Relaxed structures from a DFT study of the reaction N2H4 → NH2* + NH2* (dissociative adsorption) on bare W(110)

They can include metastable forms and reference structures, such as a clean host or a free molecule. Learned potentials proposed many of the starting structures, and made any amorphous part.

A slab (H4N2W64), relaxed in r2SCAN+rVV10 with the first 32 atoms held:
70
Lattice="10.9511 0 0 -3.6504 10.3248 0 0 0 22.5" pbc="T T F"
W 0.913 1.291 6
W 3.65 1.291 6
W 6.388 1.291 6
W 9.126 1.291 6
W 0 3.872 6
W 2.738 3.872 6
W 5.475 3.872 6
W 8.213 3.872 6
W -0.913 6.453 6
W 1.825 6.453 6
W 4.563 6.453 6
W 7.301 6.453 6
W -1.825 9.034 6
W 0.913 9.034 6
W 3.65 9.034 6
W 6.388 9.034 6
W 0 0 8.235
W 2.738 0 8.235
W 5.476 0 8.235
W 8.213 0 8.235
W -0.913 2.581 8.235
W 1.825 2.581 8.235
W 4.563 2.581 8.235
W 7.301 2.581 8.235
W -1.825 5.162 8.235
W 0.913 5.162 8.235
W 3.65 5.162 8.235
W 6.388 5.162 8.235
W -2.738 7.744 8.235
W 0 7.744 8.235
W 2.738 7.744 8.235
W 5.475 7.744 8.235
W 0.911 1.292 10.47
W 3.66 1.287 10.485
W 6.378 1.294 10.485
W 9.127 1.289 10.47
W 0.003 3.873 10.478
W 2.749 3.865 10.483
W 5.474 3.881 10.474
W 8.217 3.875 10.474
W -0.913 6.452 10.481
W 1.826 6.45 10.476
W 4.562 6.456 10.476
W 7.301 6.454 10.481
W -1.829 9.031 10.474
W 0.914 9.025 10.474
W 3.639 9.041 10.483
W 6.385 9.034 10.478
W 8.22 0.022 12.643
W 10.941 0.003 12.644
W -0.902 2.58 12.644
W 1.819 2.561 12.643
W 7.341 2.609 12.601
W 0.918 5.158 12.644
W 3.657 5.16 12.644
W 6.399 5.173 12.64
W -0.009 7.735 12.64
W 2.733 7.747 12.644
W 5.47 7.749 12.644
W -0.952 10.298 12.601
W 4.539 2.601 12.721
W -1.821 5.169 12.652
W 8.21 7.739 12.652
W 1.85 10.305 12.721
N 5.115 0.566 14.888
N 4.928 2.018 14.888
H 4.236 0.14 15.18
H 5.808 2.443 15.177
H 5.846 0.299 15.548
H 4.199 2.285 15.549

A slab (H4N2W64), relaxed in r2SCAN+rVV10 with the first 32 atoms held:
70
Lattice="10.9511 0 0 -3.6504 10.3248 0 0 0 22.5" pbc="T T F"
W 0.913 1.291 6
W 3.65 1.291 6
W 6.388 1.291 6
W 9.126 1.291 6
W 0 3.872 6
W 2.738 3.872 6
W 5.475 3.872 6
W 8.213 3.872 6
W -0.913 6.453 6
W 1.825 6.453 6
W 4.563 6.453 6
W 7.301 6.453 6
W -1.825 9.034 6
W 0.913 9.034 6
W 3.65 9.034 6
W 6.388 9.034 6
W 0 0 8.235
W 2.738 0 8.235
W 5.476 0 8.235
W 8.213 0 8.235
W -0.913 2.581 8.235
W 1.825 2.581 8.235
W 4.563 2.581 8.235
W 7.301 2.581 8.235
W -1.825 5.162 8.235
W 0.913 5.162 8.235
W 3.65 5.162 8.235
W 6.388 5.162 8.235
W -2.738 7.744 8.235
W 0 7.744 8.235
W 2.738 7.744 8.235
W 5.475 7.744 8.235
W 0.912 1.29 10.48
W 3.647 1.283 10.473
W 6.377 1.29 10.479
W 9.13 1.288 10.471
W 0 3.872 10.473
W 2.741 3.861 10.478
W 5.476 3.872 10.482
W 8.21 3.883 10.478
W -0.912 6.453 10.48
W 1.821 6.456 10.471
W 4.574 6.454 10.479
W 7.304 6.46 10.473
W -1.825 9.034 10.481
W 0.913 9.033 10.48
W 3.65 9.034 10.474
W 6.388 9.035 10.48
W 2.743 0.008 12.647
W 5.483 0.006 12.641
W 7.345 2.545 12.593
W 1.827 2.591 12.637
W 3.606 5.199 12.593
W 9.124 5.153 12.637
W -0.003 7.747 12.64
W 5.469 7.737 12.641
W 8.209 7.736 12.647
W -3.648 10.322 12.64
W -0.907 2.58 12.652
W 4.599 2.614 12.735
W 6.353 5.129 12.735
W 0.907 5.164 12.652
W 2.731 7.753 12.652
W 4.57 10.315 12.651
N 4.963 3.341 14.913
N 5.988 4.402 14.914
H 4.083 3.772 15.203
H 6.867 3.971 15.204
H 5.209 2.627 15.601
H 5.742 5.115 15.602

A slab (H4N2W64), relaxed in r2SCAN+rVV10 with the first 32 atoms held:
70
Lattice="10.9511 0 0 -3.6504 10.3248 0 0 0 22.5" pbc="T T F"
W 0.913 1.291 6
W 3.65 1.291 6
W 6.388 1.291 6
W 9.126 1.291 6
W 0 3.872 6
W 2.738 3.872 6
W 5.475 3.872 6
W 8.213 3.872 6
W -0.913 6.453 6
W 1.825 6.453 6
W 4.563 6.453 6
W 7.301 6.453 6
W -1.825 9.034 6
W 0.913 9.034 6
W 3.65 9.034 6
W 6.388 9.034 6
W 0 0 8.235
W 2.738 0 8.235
W 5.476 0 8.235
W 8.213 0 8.235
W -0.913 2.581 8.235
W 1.825 2.581 8.235
W 4.563 2.581 8.235
W 7.301 2.581 8.235
W -1.825 5.162 8.235
W 0.913 5.162 8.235
W 3.65 5.162 8.235
W 6.388 5.162 8.235
W -2.738 7.744 8.235
W 0 7.744 8.235
W 2.738 7.744 8.235
W 5.475 7.744 8.235
W 0.91 1.29 10.476
W 3.647 1.288 10.475
W 6.375 1.3 10.485
W 9.124 1.291 10.477
W 0.002 3.872 10.477
W 2.751 3.862 10.486
W 5.477 3.873 10.474
W 8.217 3.872 10.477
W -0.912 6.452 10.481
W 1.825 6.451 10.476
W 4.562 6.456 10.475
W 7.301 6.454 10.477
W -1.826 9.033 10.479
W 0.912 9.031 10.476
W 3.651 9.035 10.475
W 6.387 9.036 10.48
W 8.207 0.002 12.646
W 10.948 0.001 12.643
W -0.911 2.581 12.644
W 1.817 2.572 12.631
W 7.315 2.589 12.631
W -1.823 5.164 12.645
W 0.917 5.158 12.645
W 3.658 5.177 12.627
W 6.395 5.177 12.625
W -2.738 7.744 12.648
W 0.001 7.74 12.645
W 2.739 7.742 12.643
W 5.473 7.748 12.643
W -0.919 10.314 12.633
W 1.82 10.304 12.62
W 4.559 2.58 12.771
N 4.648 2.535 15.023
H 4.204 1.682 15.355
H 6.484 1.853 15.368
H 4.074 3.292 15.388
H 6.371 3.466 15.368
N 5.921 2.624 15.739

A slab (H4N2W64), relaxed in r2SCAN+rVV10 with the first 32 atoms held:
70
Lattice="10.9511 0 0 -3.6504 10.3248 0 0 0 22.5" pbc="T T F"
W 0.913 1.291 6
W 3.65 1.291 6
W 6.388 1.291 6
W 9.126 1.291 6
W 0 3.872 6
W 2.738 3.872 6
W 5.475 3.872 6
W 8.213 3.872 6
W -0.913 6.453 6
W 1.825 6.453 6
W 4.563 6.453 6
W 7.301 6.453 6
W -1.825 9.034 6
W 0.913 9.034 6
W 3.65 9.034 6
W 6.388 9.034 6
W 0 0 8.235
W 2.738 0 8.235
W 5.476 0 8.235
W 8.213 0 8.235
W -0.913 2.581 8.235
W 1.825 2.581 8.235
W 4.563 2.581 8.235
W 7.301 2.581 8.235
W -1.825 5.162 8.235
W 0.913 5.162 8.235
W 3.65 5.162 8.235
W 6.388 5.162 8.235
W -2.738 7.744 8.235
W 0 7.744 8.235
W 2.738 7.744 8.235
W 5.475 7.744 8.235
W 0.91 1.296 10.474
W 3.639 1.292 10.478
W 6.379 1.295 10.488
W 9.123 1.301 10.467
W -0.006 3.88 10.481
W 2.744 3.864 10.482
W 5.477 3.866 10.498
W 8.212 3.878 10.498
W 1.827 6.448 10.474
W 4.566 6.443 10.467
W 7.31 6.449 10.487
W -0.901 6.452 10.478
W -1.825 9.037 10.477
W 0.912 9.032 10.477
W 3.652 9.033 10.462
W 6.386 9.036 10.462
W 2.737 0.006 12.64
W 10.938 0.018 12.632
W 1.836 2.584 12.638
W 10.003 2.575 12.636
W 0.902 5.16 12.638
W 3.685 5.169 12.636
W 0.001 7.737 12.64
W 2.751 7.727 12.632
W -2.716 7.809 12.608
W 5.489 7.763 12.625
W 1.804 10.259 12.609
W 4.549 10.307 12.625
W 7.289 2.491 12.691
W 4.555 2.592 12.728
W -1.817 5.153 12.728
W 6.401 5.253 12.691
N 5.945 2.562 14.395
N 7.745 5.182 14.394
H 5.992 1.749 14.999
H 5.842 3.389 14.977
H 7.847 4.355 14.977
H 7.698 5.996 14.999

A slab (H4N2W64), relaxed in r2SCAN+rVV10 with the first 32 atoms held:
70
Lattice="10.9511 0 0 -3.6504 10.3248 0 0 0 22.5" pbc="T T F"
W 0.913 1.291 6
W 3.65 1.291 6
W 6.388 1.291 6
W 9.126 1.291 6
W 0 3.872 6
W 2.738 3.872 6
W 5.475 3.872 6
W 8.213 3.872 6
W -0.913 6.453 6
W 1.825 6.453 6
W 4.563 6.453 6
W 7.301 6.453 6
W -1.825 9.034 6
W 0.913 9.034 6
W 3.65 9.034 6
W 6.388 9.034 6
W 0 0 8.235
W 2.738 0 8.235
W 5.476 0 8.235
W 8.213 0 8.235
W -0.913 2.581 8.235
W 1.825 2.581 8.235
W 4.563 2.581 8.235
W 7.301 2.581 8.235
W -1.825 5.162 8.235
W 0.913 5.162 8.235
W 3.65 5.162 8.235
W 6.388 5.162 8.235
W -2.738 7.744 8.235
W 0 7.744 8.235
W 2.738 7.744 8.235
W 5.475 7.744 8.235
W 0.913 1.293 10.468
W 3.667 1.276 10.491
W 6.366 1.298 10.496
W 9.125 1.288 10.465
W 0.001 3.874 10.465
W 2.76 3.865 10.496
W 5.459 3.886 10.491
W 8.213 3.869 10.468
W -0.911 6.45 10.476
W 1.838 6.446 10.476
W 4.556 6.465 10.468
W 7.303 6.456 10.48
W -1.827 9.031 10.48
W 0.92 9.022 10.469
W 3.637 9.042 10.476
W 6.387 9.037 10.477
W 8.213 0.023 12.63
W 1.784 2.532 12.606
W -0.912 2.581 12.632
W 7.342 2.63 12.606
W 0.913 5.14 12.63
W -1.81 5.166 12.641
W 6.424 5.195 12.604
W -2.738 7.743 12.647
W 0.005 7.733 12.63
W 2.738 7.744 12.631
W 5.47 7.755 12.63
W -0.949 10.293 12.604
W 7.286 10.321 12.641
W 5.491 0.003 12.734
W 3.635 5.161 12.733
W 4.563 2.581 12.828
N 5.06 1.177 14.449
N 4.068 3.987 14.448
H 5.861 1.383 15.038
H 3.267 3.782 15.038
H 4.271 0.968 15.052
H 4.857 4.197 15.052

A slab (H4N2W64), relaxed in r2SCAN+rVV10 with the first 32 atoms held:
70
Lattice="10.9511 0 0 -3.6504 10.3248 0 0 0 22.5" pbc="T T F"
W 0.913 1.291 6
W 3.65 1.291 6
W 6.388 1.291 6
W 9.126 1.291 6
W 0 3.872 6
W 2.738 3.872 6
W 5.475 3.872 6
W 8.213 3.872 6
W -0.913 6.453 6
W 1.825 6.453 6
W 4.563 6.453 6
W 7.301 6.453 6
W -1.825 9.034 6
W 0.913 9.034 6
W 3.65 9.034 6
W 6.388 9.034 6
W 0 0 8.235
W 2.738 0 8.235
W 5.476 0 8.235
W 8.213 0 8.235
W -0.913 2.581 8.235
W 1.825 2.581 8.235
W 4.563 2.581 8.235
W 7.301 2.581 8.235
W -1.825 5.162 8.235
W 0.913 5.162 8.235
W 3.65 5.162 8.235
W 6.388 5.162 8.235
W -2.738 7.744 8.235
W 0 7.744 8.235
W 2.738 7.744 8.235
W 5.475 7.744 8.235
W 0.904 1.296 10.487
W 3.649 1.291 10.478
W 6.373 1.296 10.479
W 9.114 1.292 10.474
W 0.006 3.866 10.477
W 2.758 3.866 10.491
W 5.466 3.876 10.491
W 8.221 3.86 10.469
W -0.912 6.453 10.463
W 1.838 6.451 10.479
W 4.561 6.465 10.477
W 7.302 6.451 10.474
W -1.822 9.032 10.469
W 0.915 9.035 10.474
W 3.646 9.036 10.479
W 6.388 9.035 10.478
W 5.463 0.018 12.639
W 8.2 0.006 12.633
W 7.318 2.601 12.63
W -1.792 5.17 12.63
W 0.923 5.206 12.599
W 6.443 5.189 12.606
W -2.729 7.738 12.64
W 2.749 7.736 12.646
W 5.464 7.744 12.639
W 0 7.752 12.636
W -0.925 10.306 12.628
W 7.283 10.263 12.609
W 1.781 2.531 12.686
W -0.919 2.6 12.721
W 4.562 2.585 12.728
W 3.645 5.165 12.724
N 0.455 2.58 14.408
N 4.081 3.868 14.409
H 0.505 1.764 15.009
H 0.35 3.404 14.992
H 3.283 3.669 15.003
H 4.879 4.058 15.007

A slab (H4N2W64), relaxed in r2SCAN+rVV10 with the first 32 atoms held:
70
Lattice="10.9511 0 0 -3.6504 10.3248 0 0 0 22.5" pbc="T T F"
W 0.913 1.291 6
W 3.65 1.291 6
W 6.388 1.291 6
W 9.126 1.291 6
W 0 3.872 6
W 2.738 3.872 6
W 5.476 3.872 6
W 8.213 3.872 6
W -0.913 6.453 6
W 1.825 6.453 6
W 4.563 6.453 6
W 7.301 6.453 6
W -1.825 9.034 6
W 0.913 9.034 6
W 3.65 9.034 6
W 6.388 9.034 6
W 0 0 8.235
W 2.738 0 8.235
W 5.476 0 8.235
W 8.213 0 8.235
W -0.913 2.581 8.235
W 1.825 2.581 8.235
W 4.563 2.581 8.235
W 7.301 2.581 8.235
W -1.825 5.162 8.235
W 0.913 5.162 8.235
W 3.65 5.162 8.235
W 6.388 5.162 8.235
W -2.738 7.744 8.235
W 0 7.744 8.235
W 2.738 7.744 8.235
W 5.476 7.744 8.235
W 0.919 1.282 10.481
W 3.652 1.284 10.498
W 6.387 1.297 10.499
W 9.12 1.298 10.481
W 0.003 3.866 10.474
W 2.741 3.862 10.467
W 5.485 3.868 10.487
W 8.225 3.871 10.478
W -0.912 6.451 10.477
W 1.827 6.452 10.462
W 4.561 6.454 10.462
W 7.301 6.455 10.477
W -1.836 9.035 10.478
W 0.904 9.038 10.488
W 3.648 9.044 10.467
W 6.386 9.04 10.474
W 0.01 0.002 12.638
W 1.861 2.588 12.636
W 10.027 2.579 12.638
W 0.926 5.145 12.632
W -1.823 5.156 12.641
W 3.664 5.181 12.624
W 6.41 5.227 12.608
W -2.739 7.749 12.641
W -0.022 7.677 12.609
W 2.723 7.726 12.625
W 5.462 7.761 12.632
W 4.528 10.318 12.636
W 2.729 0.01 12.728
W 7.309 2.571 12.728
W 4.575 2.672 12.691
W 1.813 10.234 12.691
N 5.92 2.6 14.395
N 0.468 10.304 14.395
H 4.016 0.806 14.977
H 6.022 1.773 14.977
H 5.873 3.414 14.999
H 0.516 9.491 14.999
